Relaxed structures: Fm-3m Ag(110) on P-62m CaAgP(10-10)

5 cells of Ag(110) on 2 of CaAgP(10-10), with [001] along [0001]; the film is strained by +2.2% and −2.9% in the plane and −0.1% along its normal. The learned potential PET-MAD placed the film on the substrate, for up to three pairs of terminations. DFT then relaxed up to 6 Å on each side of the interface, with the rest of the substrate held and the rest of the film rigid, and the same atoms of each slab alone.

The interface (Ag64Ca24P24), relaxed in r2SCAN+rVV10:
112
Lattice="4.1728 0 0 0 14.008 0 0 0 48" pbc="T T F"
P 0.003 0.016 6.977
Ca 4.172 2.828 6.986
P 0.003 7.02 6.977
Ca 4.172 9.832 6.986
Ag 2.088 5.462 7.127
Ag 2.088 12.466 7.127
Ag 2.083 0.912 8.453
Ag 2.083 7.916 8.453
P 2.087 3.493 8.857
P 2.087 10.497 8.857
Ca 4.172 5.591 9.461
Ca 4.172 12.595 9.461
Ca 4.172 2.028 10.488
Ca 4.172 9.032 10.488
P 2.086 -0.001 10.998
P 2.086 7.003 10.998
Ag 2.086 4.381 11.467
Ag 2.086 11.385 11.467
Ag 2.086 1.744 12.99
P 0 3.502 12.99
Ca 0 6.391 12.99
Ag 2.086 8.747 12.99
P 0 10.506 12.99
Ca 0 13.395 12.99
Ag 2.086 4.381 14.513
Ag 2.086 11.385 14.513
P 2.086 0 15.012
P 2.086 7.004 15.012
Ca 0 2.057 15.492
Ca 0 9.061 15.492
Ca 0 5.559 16.554
Ca 0 12.563 16.554
P 2.086 3.502 17.034
P 2.086 10.506 17.034
Ag 2.086 0.879 17.533
Ag 2.086 7.883 17.533
P 0 0 19.056
Ca 0 2.889 19.056
Ag 2.086 5.245 19.056
P 0 7.004 19.056
Ca 0 9.893 19.056
Ag 2.086 12.249 19.056
Ag 2.086 0.879 20.579
Ag 2.086 7.883 20.579
P 2.086 3.502 21.078
P 2.086 10.506 21.078
Ca 0 5.559 21.558
Ca 0 12.563 21.558
Ca 0 2.057 22.619
Ca 0 9.061 22.619
P 2.086 0 23.1
P 2.086 7.004 23.1
Ag 2.086 4.381 23.599
Ag 2.086 11.385 23.599
Ca 0.002 6.366 25.097
Ag 2.09 8.729 25.093
P 0.003 10.512 25.096
Ca 0.002 13.427 25.098
Ag 2.089 1.755 25.159
P 0.002 3.482 25.166
Ag 2.09 11.338 26.549
Ag 2.088 4.334 26.674
P 2.09 7.008 27.098
P 2.091 13.988 27.114
Ca 0.006 9.04 27.603
Ca 0.005 2.041 27.807
Ca 0.005 12.432 28.465
Ca 0.001 5.596 28.558
P 2.093 10.52 29.124
P 2.093 3.52 29.293
Ag 2.099 7.958 29.609
Ag 2.101 0.483 29.677
Ag 0.014 9.96 30.754
Ag 0.021 4.183 31.021
Ag 0.017 1.487 31.134
Ag 0.016 7.095 31.19
Ag 0.023 12.793 31.257
Ag 2.105 5.696 32.395
Ag 2.104 8.524 32.429
Ag 2.108 11.294 32.378
Ag 2.107 2.91 32.49
Ag 2.108 0.122 32.557
Ag 0.02 9.924 33.816
Ag 0.02 4.328 33.892
Ag 0.022 1.532 33.975
Ag 0.021 7.118 33.959
Ag 0.022 12.689 34.006
Ag 2.107 5.716 35.337
Ag 2.107 8.525 35.319
Ag 2.108 11.293 35.344
Ag 2.109 0.11 35.377
Ag 2.108 2.933 35.371
Ag 0.022 1.513 36.811
Ag 0.022 4.314 36.811
Ag 0.022 7.116 36.811
Ag 0.022 9.918 36.811
Ag 0.022 12.719 36.811
Ag 2.107 0.113 38.229
Ag 2.107 2.915 38.229
Ag 2.107 5.717 38.229
Ag 2.107 8.518 38.229
Ag 2.107 11.32 38.229
Ag 0.018 1.51 39.731
Ag 0.018 4.311 39.731
Ag 0.018 7.113 39.731
Ag 0.018 9.914 39.731
Ag 0.018 12.716 39.731
Ag 2.103 0.108 41.045
Ag 2.103 2.909 41.045
Ag 2.103 5.711 41.045
Ag 2.103 8.513 41.045
Ag 2.103 11.314 41.045

The strained slab of Fm-3m Ag(110) alone (Ag40), relaxed in r2SCAN+rVV10:
40
Lattice="4.1728 0 0 0 14.008 0 0 0 23.04" pbc="T T F"
Ag 0.021 1.512 6.563
Ag 0.022 4.313 6.563
Ag 0.021 7.114 6.564
Ag 0.02 9.916 6.563
Ag 0.02 12.718 6.563
Ag 2.108 0.11 7.878
Ag 2.109 2.912 7.879
Ag 2.109 5.713 7.879
Ag 2.108 8.514 7.877
Ag 2.108 11.317 7.878
Ag 0.024 1.508 9.382
Ag 0.023 4.31 9.383
Ag 0.022 7.112 9.384
Ag 0.024 9.913 9.383
Ag 0.024 12.715 9.384
Ag 2.111 0.108 10.797
Ag 2.11 2.91 10.797
Ag 2.109 5.711 10.798
Ag 2.11 8.513 10.796
Ag 2.111 11.314 10.798
Ag 0.024 1.509 12.243
Ag 0.024 4.31 12.243
Ag 0.024 7.112 12.243
Ag 0.024 9.914 12.243
Ag 0.024 12.715 12.243
Ag 2.11 0.109 13.661
Ag 2.11 2.911 13.661
Ag 2.11 5.713 13.661
Ag 2.11 8.514 13.661
Ag 2.11 11.316 13.661
Ag 0.021 1.505 15.163
Ag 0.021 4.307 15.163
Ag 0.021 7.109 15.163
Ag 0.021 9.91 15.163
Ag 0.021 12.712 15.163
Ag 2.105 0.104 16.477
Ag 2.105 2.905 16.477
Ag 2.105 5.707 16.477
Ag 2.105 8.509 16.477
Ag 2.105 11.31 16.477

The interface (Ag64Ca24P24), relaxed in r2SCAN+rVV10:
112
Lattice="4.1728 0 0 0 14.008 0 0 0 48" pbc="T T F"
Ca 4.171 1.841 6.586
Ca 4.171 8.846 6.586
P 2.083 0.095 7.038
P 2.083 7.099 7.038
Ag 2.081 4.626 7.673
Ag 2.081 11.63 7.673
P 0 3.505 8.964
Ca 4.17 6.436 8.994
P 0 10.509 8.964
Ca 4.17 13.44 8.994
Ag 2.085 1.778 9.061
Ag 2.085 8.783 9.061
Ag 2.085 4.391 10.576
Ag 2.085 11.395 10.576
P 2.085 0.011 11.079
P 2.085 7.015 11.079
Ca 0 2.057 11.526
Ca 0 9.061 11.526
Ca 0 5.559 12.588
Ca 0 12.563 12.588
P 2.086 3.502 13.068
P 2.086 10.506 13.068
Ag 2.086 0.879 13.567
Ag 2.086 7.883 13.567
P 0 0 15.09
Ca 0 2.889 15.09
Ag 2.086 5.245 15.09
P 0 7.004 15.09
Ca 0 9.893 15.09
Ag 2.086 12.249 15.09
Ag 2.086 0.879 16.613
Ag 2.086 7.883 16.613
P 2.086 3.502 17.112
P 2.086 10.506 17.112
Ca 0 5.559 17.592
Ca 0 12.563 17.592
Ca 0 2.057 18.653
Ca 0 9.061 18.653
P 2.086 0 19.134
P 2.086 7.004 19.134
Ag 2.086 4.381 19.633
Ag 2.086 11.385 19.633
Ag 2.086 1.744 21.156
P 0 3.502 21.156
Ca 0 6.391 21.156
Ag 2.086 8.747 21.156
P 0 10.506 21.156
Ca 0 13.395 21.156
Ag 2.086 4.381 22.678
Ag 2.086 11.385 22.678
P 2.086 0 23.177
P 2.086 7.004 23.177
Ca 0 2.057 23.658
Ca 0 9.061 23.658
Ca 0 5.577 24.722
Ca 0 12.527 24.692
P 2.087 3.514 25.172
P 2.086 10.485 25.227
Ag 2.087 0.887 25.622
Ag 2.084 7.9 25.739
P 0 0.023 27.118
Ag 2.085 12.305 27.123
Ca 0.001 2.888 27.191
Ag 2.088 5.31 27.16
P 0.001 7.011 27.268
Ca 4.172 9.882 27.355
Ag 2.088 0.991 28.565
Ag 2.086 7.89 28.888
P 2.087 3.472 29.084
P 2.086 10.715 29.238
Ca 0 5.373 29.649
Ca 4.172 12.685 29.593
Ag 2.086 9.282 31.329
Ag 2.085 0.845 31.373
Ag 2.085 3.694 31.526
Ag 2.086 6.558 31.547
Ag 2.085 12.034 31.575
Ag 4.171 2.276 32.835
Ag 4.172 7.904 32.815
Ag 4.171 13.499 32.825
Ag 4.172 5.098 32.906
Ag 4.171 10.673 32.882
Ag 2.085 0.886 34.277
Ag 2.085 3.677 34.327
Ag 2.085 9.283 34.272
Ag 2.086 6.486 34.35
Ag 2.085 12.089 34.354
Ag 4.171 2.278 35.747
Ag 4.172 7.887 35.734
Ag 4.172 13.498 35.744
Ag 4.172 5.079 35.779
Ag 4.172 10.681 35.765
Ag 2.085 0.88 37.201
Ag 2.085 3.681 37.201
Ag 2.085 6.483 37.201
Ag 2.085 9.285 37.201
Ag 2.085 12.086 37.201
Ag 4.17 2.282 38.619
Ag 4.17 5.083 38.619
Ag 4.17 7.885 38.619
Ag 4.17 10.687 38.619
Ag 4.17 13.488 38.619
Ag 2.082 0.876 40.121
Ag 2.082 3.678 40.121
Ag 2.082 6.479 40.121
Ag 2.082 9.281 40.121
Ag 2.082 12.083 40.121
Ag 4.166 2.276 41.435
Ag 4.166 5.078 41.435
Ag 4.166 7.88 41.435
Ag 4.166 10.681 41.435
Ag 4.166 13.483 41.435

The interface (Ag64Ca24P24), relaxed in r2SCAN+rVV10:
112
Lattice="4.1728 0 0 0 14.008 0 0 0 48" pbc="T T F"
Ag 2.085 1.207 6.733
Ag 2.085 8.211 6.733
P 2.087 3.642 6.999
P 2.087 10.646 6.999
Ca 0.001 5.488 7.258
Ca 0.001 12.492 7.258
Ca 4.171 2.212 8.542
Ca 4.171 9.216 8.542
P 2.086 6.979 8.943
P 2.086 13.983 8.943
Ag 2.081 4.417 9.49
Ag 2.081 11.421 9.49
Ag 2.087 1.753 10.991
Ca 4.172 6.405 10.959
Ag 2.087 8.757 10.991
Ca 4.172 13.409 10.959
P 0.002 3.528 11.056
P 0.002 10.532 11.056
Ag 2.086 4.381 12.502
Ag 2.086 11.385 12.502
P 2.086 0 13.001
P 2.086 7.004 13.001
Ca 0 2.057 13.481
Ca 0 9.061 13.481
Ca 0 5.559 14.542
Ca 0 12.563 14.542
P 2.086 3.502 15.023
P 2.086 10.506 15.023
Ag 2.086 0.879 15.521
Ag 2.086 7.883 15.521
P 0 0 17.044
Ca 0 2.889 17.044
Ag 2.086 5.245 17.044
P 0 7.004 17.044
Ca 0 9.893 17.044
Ag 2.086 12.249 17.044
Ag 2.086 0.879 18.567
Ag 2.086 7.883 18.567
P 2.086 3.502 19.066
P 2.086 10.506 19.066
Ca 0 5.559 19.547
Ca 0 12.563 19.547
Ca 0 2.057 20.608
Ca 0 9.061 20.608
P 2.086 0 21.088
P 2.086 7.004 21.088
Ag 2.086 4.381 21.587
Ag 2.086 11.385 21.587
Ag 2.086 1.744 23.11
P 0 3.502 23.11
Ca 0 6.391 23.11
Ag 2.086 8.747 23.11
P 0 10.506 23.11
Ca 0 13.395 23.11
Ag 2.091 4.374 24.623
Ag 2.074 11.37 24.614
P 2.093 7.003 25.128
P 2.073 14.002 25.105
Ca 4.147 2.04 25.614
Ca 4.15 9.049 25.617
Ca 0.026 5.567 26.65
Ca 4.146 12.548 26.618
P 2.05 3.463 27.172
P 2.026 10.473 27.167
Ag 2.001 0.885 27.651
Ag 2.024 7.921 27.705
Ag 2.215 5.354 28.89
Ag 2.073 12.348 28.96
P 4.127 13.974 29.1
Ca 4.025 2.848 29.223
Ca 3.99 9.927 29.226
P 0.107 6.981 29.255
Ag 1.525 8.252 31.167
Ag 1.515 13.975 31.172
Ag 1.379 5.484 31.404
Ag 1.589 11.077 31.387
Ag 1.616 2.75 31.494
Ag 3.608 9.675 32.644
Ag 3.623 12.513 32.618
Ag 3.639 1.282 32.677
Ag 3.537 6.904 32.702
Ag 3.583 4.101 32.769
Ag 1.491 8.293 34.112
Ag 1.535 13.883 34.091
Ag 1.488 2.667 34.246
Ag 1.479 5.503 34.205
Ag 1.484 11.093 34.174
Ag 3.586 1.257 35.596
Ag 3.575 4.082 35.618
Ag 3.576 6.899 35.604
Ag 3.577 9.685 35.57
Ag 3.587 12.489 35.564
Ag 1.49 2.679 37.045
Ag 1.49 5.481 37.045
Ag 1.49 8.283 37.045
Ag 1.49 11.084 37.045
Ag 1.49 13.886 37.045
Ag 3.575 1.28 38.463
Ag 3.575 4.081 38.463
Ag 3.575 6.883 38.463
Ag 3.575 9.685 38.463
Ag 3.575 12.486 38.463
Ag 1.486 2.676 39.965
Ag 1.486 5.478 39.965
Ag 1.486 8.279 39.965
Ag 1.486 11.081 39.965
Ag 1.486 13.882 39.965
Ag 3.571 1.274 41.279
Ag 3.571 4.076 41.279
Ag 3.571 6.878 41.279
Ag 3.571 9.679 41.279
Ag 3.571 12.481 41.279
